Relaxed structures: P6/mmm HfB2(10-11) on Pnma Pd3B(001)

6 cells of HfB2(10-11) on 2 of Pd3B(001), with [1-210] along [110]; the film is strained by +1.2% and −0.7% in the plane and +0.2% along its normal. The learned potential PET-MAD placed the film on the substrate, for up to three pairs of terminations. DFT then relaxed up to 6 Å on each side of the interface, with the rest of the substrate held and the rest of the film rigid, and the same atoms of each slab alone.

The interface (92 B, 36 Hf and 60 Pd atoms), relaxed in r2SCAN+rVV10:
188
Lattice="5.4737 7.6083 0 -5.4737 7.6083 0 0 0 38.4" pbc="T T F"
Pd -1.041 4.304 7.536
Pd -1.039 7.111 7.538
Pd 4.435 7.111 7.538
Pd -2.503 9.511 7.533
Pd 2.971 9.511 7.533
Pd -1.041 11.912 7.536
B 0.408 5.708 7.609
B 0.408 13.317 7.609
Pd 1.747 4.311 8.167
Pd -3.725 7.102 8.164
Pd 1.749 7.102 8.164
Pd 1.747 11.919 8.167
Pd 0.22 1.903 8.33
Pd 0.22 9.511 8.33
B -2.192 5.707 8.736
B 3.281 5.708 8.736
B -3.404 9.508 9.353
B 2.069 9.508 9.353
Pd -0.243 5.704 9.846
Pd -0.243 13.312 9.846
Pd -1.784 3.254 9.954
Pd -1.785 8.155 9.955
Pd 3.689 8.155 9.955
Pd -1.784 10.863 9.954
Pd 0.965 3.266 10.662
Pd -2.964 5.704 10.728
Pd 2.51 5.704 10.728
Pd -4.508 8.144 10.662
Pd 0.966 8.144 10.662
Pd 0.965 10.874 10.662
B -0.607 1.901 11.187
B -0.607 9.51 11.187
B 0.604 5.707 11.826
B 0.604 13.316 11.826
Pd -2.529 9.51 12.268
Pd 2.945 9.51 12.268
Pd -0.985 4.346 12.352
Pd -0.985 7.066 12.352
Pd 4.489 7.066 12.352
Pd -0.985 11.955 12.352
Pd 0.212 1.897 13.145
Pd 1.789 4.34 13.064
Pd -3.722 7.061 13.073
Pd 1.759 7.076 13.06
Pd 1.735 11.938 13.094
Pd 0.199 9.545 13.187
B -2.133 5.707 13.569
B 3.358 5.717 13.577
B -3.336 9.525 14.242
B 2.109 9.6 14.231
Pd -0.183 5.716 14.609
Pd -1.758 3.263 14.746
Pd -0.21 13.318 14.703
Pd 3.719 8.141 14.797
Pd -1.759 8.164 14.769
Pd -1.758 10.863 14.912
Pd 0.956 3.27 15.453
Pd -2.924 5.648 15.522
Pd 2.587 5.707 15.539
Pd -4.482 8.167 15.491
Pd 1.027 8.207 15.461
Pd 0.948 10.91 15.683
B -0.642 1.868 15.991
B -0.639 9.469 16.12
B 0.638 5.801 16.518
B 0.61 13.118 16.64
Pd -0.836 7.136 17.118
Pd 3.056 9.635 17.127
Pd -1.016 4.484 17.186
Pd 4.678 7.044 17.36
Pd -2.481 9.473 17.351
Pd -1.001 11.931 17.486
Pd -3.61 6.969 17.734
Pd 1.659 4.421 17.773
Pd 2.01 7.237 17.769
Pd 0.27 2.058 17.878
Pd 0.182 9.423 18.152
Pd 1.792 11.885 18.187
B 3.189 5.638 18.648
B -1.799 6.733 18.863
B -3.184 5.894 19.733
B 3.19 7.082 19.7
B -1.435 8.387 19.682
B 0.434 10.94 19.736
B -0.496 2.018 19.809
B 1.332 4.594 19.841
Hf 2.498 9.479 19.928
Hf -1.159 4.415 19.954
Hf 0.6 6.946 19.997
Hf -2.089 10.791 19.96
Hf -0.224 13.319 19.98
Hf -3.913 8.248 20.054
B 0.888 2.985 20.394
B 4.533 8.053 20.403
B -0.037 9.329 20.389
B 1.827 11.874 20.415
B 2.725 5.524 20.451
B -1.843 6.796 20.528
B -0.891 6.132 21.84
B 0.926 8.671 21.782
B -3.636 9.952 21.815
B 2.76 11.207 21.793
B -1.795 12.488 21.811
B -0.001 15.019 21.816
Hf 0.246 11.055 22.141
Hf -0.678 2.178 22.173
Hf 1.152 4.71 22.184
Hf -3.418 5.978 22.168
Hf 2.974 7.252 22.16
Hf -1.575 8.538 22.168
B -1.347 4.543 22.509
B 0.479 7.087 22.511
B -4.096 8.368 22.522
B 2.3 9.623 22.486
B -2.261 10.898 22.501
B -0.432 13.432 22.51
B -3.168 7.718 23.95
B 3.216 8.985 23.942
B -1.341 10.255 23.945
B 0.482 12.789 23.948
B -0.434 3.91 23.954
B 1.396 6.451 23.951
Hf 1.629 2.484 24.314
Hf 3.453 5.023 24.305
Hf -1.111 6.29 24.304
Hf 5.275 7.555 24.311
Hf 0.715 8.824 24.297
Hf 2.536 11.36 24.3
B -0.882 2.326 24.66
B 0.942 4.862 24.66
B -3.619 6.13 24.66
B 2.767 7.398 24.66
B -1.795 8.666 24.66
B 0.03 11.202 24.66
B 0.04 1.683 26.088
B 1.864 4.22 26.088
B -2.697 5.488 26.088
B 3.689 6.756 26.088
B -0.872 8.024 26.088
B 0.952 10.56 26.088
Hf -0.649 4.066 26.434
Hf 1.175 6.602 26.434
Hf -3.386 7.87 26.434
Hf 3 9.138 26.434
Hf -1.561 10.406 26.434
Hf 0.263 12.942 26.434
B 1.411 2.634 26.786
B 3.236 5.17 26.786
B -1.325 6.438 26.786
B 5.061 7.706 26.786
B 0.499 8.974 26.786
B 2.324 11.51 26.786
B -2.231 3.26 28.237
B -0.406 5.797 28.237
B -4.968 7.065 28.237
B 1.418 8.333 28.237
B -3.143 9.601 28.237
B -1.319 12.137 28.237
Hf -0.167 1.828 28.537
Hf 1.657 4.364 28.537
Hf -2.904 5.632 28.537
Hf 3.482 6.9 28.537
Hf -1.08 8.168 28.537
Hf 0.745 10.704 28.537
B -0.84 4.197 28.92
B 0.984 6.734 28.92
B -3.577 8.002 28.92
B 2.809 9.27 28.92
B -1.753 10.538 28.92
B 0.072 13.074 28.92
B 0.109 3.54 30.451
B 1.934 6.076 30.451
B -2.628 7.344 30.451
B 3.758 8.612 30.451
B -0.803 9.88 30.451
B 1.022 12.416 30.451
Hf -2.401 3.382 30.674
Hf -0.577 5.919 30.674
Hf -5.138 7.187 30.674
Hf 1.248 8.455 30.674
Hf -3.314 9.723 30.674
Hf -1.489 12.259 30.674
B -0.289 1.911 30.93
B 1.536 4.447 30.93
B -3.025 5.715 30.93
B 3.361 6.983 30.93
B -1.201 8.252 30.93
B 0.624 10.788 30.93

The strained slab of P6/mmm HfB2(10-11) alone (72 B and 36 Hf atoms), relaxed in r2SCAN+rVV10:
108
Lattice="5.4737 7.6083 0 -5.4737 7.6083 0 0 0 25.6" pbc="T T F"
B -0.553 2.124 7.209
B 1.271 4.66 7.209
B -3.29 5.929 7.209
B 3.096 7.197 7.209
B -1.465 8.465 7.209
B 0.359 11.001 7.209
Hf -1.141 4.439 7.459
Hf 0.684 6.975 7.459
Hf -3.878 8.243 7.459
Hf 2.508 9.511 7.459
Hf -2.053 10.779 7.459
Hf -0.229 13.315 7.459
B 0.89 3.028 7.71
B 2.715 5.564 7.71
B -1.847 6.832 7.71
B 4.539 8.1 7.71
B -0.022 9.368 7.71
B 1.802 11.904 7.71
B -0.892 6.166 9.211
B 0.933 8.703 9.211
B -3.629 9.97 9.211
B 2.757 11.239 9.211
B -1.804 12.507 9.211
B 0.02 15.043 9.211
Hf -0.66 2.198 9.616
Hf 1.165 4.734 9.616
Hf -3.396 6.002 9.616
Hf 2.99 7.27 9.616
Hf -1.572 8.538 9.616
Hf 0.253 11.074 9.616
B -1.334 4.573 9.921
B 0.491 7.109 9.921
B -4.071 8.377 9.921
B 2.315 9.645 9.921
B -2.246 10.913 9.921
B -0.422 13.449 9.921
B -0.419 3.933 11.382
B 1.406 6.469 11.382
B -3.155 7.737 11.382
B 3.23 9.005 11.382
B -1.331 10.273 11.382
B 0.494 12.809 11.382
Hf 1.646 2.5 11.724
Hf 3.471 5.036 11.724
Hf -1.091 6.304 11.724
Hf 5.295 7.572 11.724
Hf 0.734 8.841 11.724
Hf 2.559 11.377 11.724
B -0.866 2.344 12.088
B 0.958 4.88 12.088
B -3.603 6.148 12.088
B 2.783 7.416 12.088
B -1.778 8.684 12.088
B 0.046 11.22 12.088
B 0.056 1.702 13.516
B 1.881 4.238 13.516
B -2.681 5.506 13.516
B 3.705 6.774 13.516
B -0.856 8.042 13.516
B 0.968 10.578 13.516
Hf -0.633 4.084 13.862
Hf 1.192 6.62 13.862
Hf -3.37 7.888 13.862
Hf 3.016 9.156 13.862
Hf -1.545 10.424 13.862
Hf 0.279 12.96 13.862
B 1.428 2.652 14.214
B 3.252 5.188 14.214
B -1.309 6.456 14.214
B 5.077 7.724 14.214
B 0.515 8.992 14.214
B 2.34 11.528 14.214
B -2.215 3.279 15.665
B -0.39 5.815 15.665
B -4.951 7.083 15.665
B 1.435 8.351 15.665
B -3.127 9.619 15.665
B -1.302 12.155 15.665
Hf -0.151 1.846 15.965
Hf 1.673 4.382 15.965
Hf -2.888 5.651 15.965
Hf 3.498 6.918 15.965
Hf -1.063 8.187 15.965
Hf 0.761 10.723 15.965
B -0.824 4.216 16.348
B 1 6.752 16.348
B -3.561 8.02 16.348
B 2.825 9.288 16.348
B -1.736 10.556 16.348
B 0.088 13.092 16.348
B 0.126 3.558 17.879
B 1.95 6.094 17.879
B -2.611 7.362 17.879
B 3.775 8.63 17.879
B -0.787 9.898 17.879
B 1.038 12.434 17.879
Hf -2.385 3.401 18.102
Hf -0.56 5.937 18.102
Hf -5.122 7.205 18.102
Hf 1.264 8.473 18.102
Hf -3.297 9.741 18.102
Hf -1.473 12.277 18.102
B -0.272 1.929 18.358
B 1.552 4.466 18.358
B -3.009 5.734 18.358
B 3.377 7.002 18.358
B -1.185 8.27 18.358
B 0.64 10.806 18.358
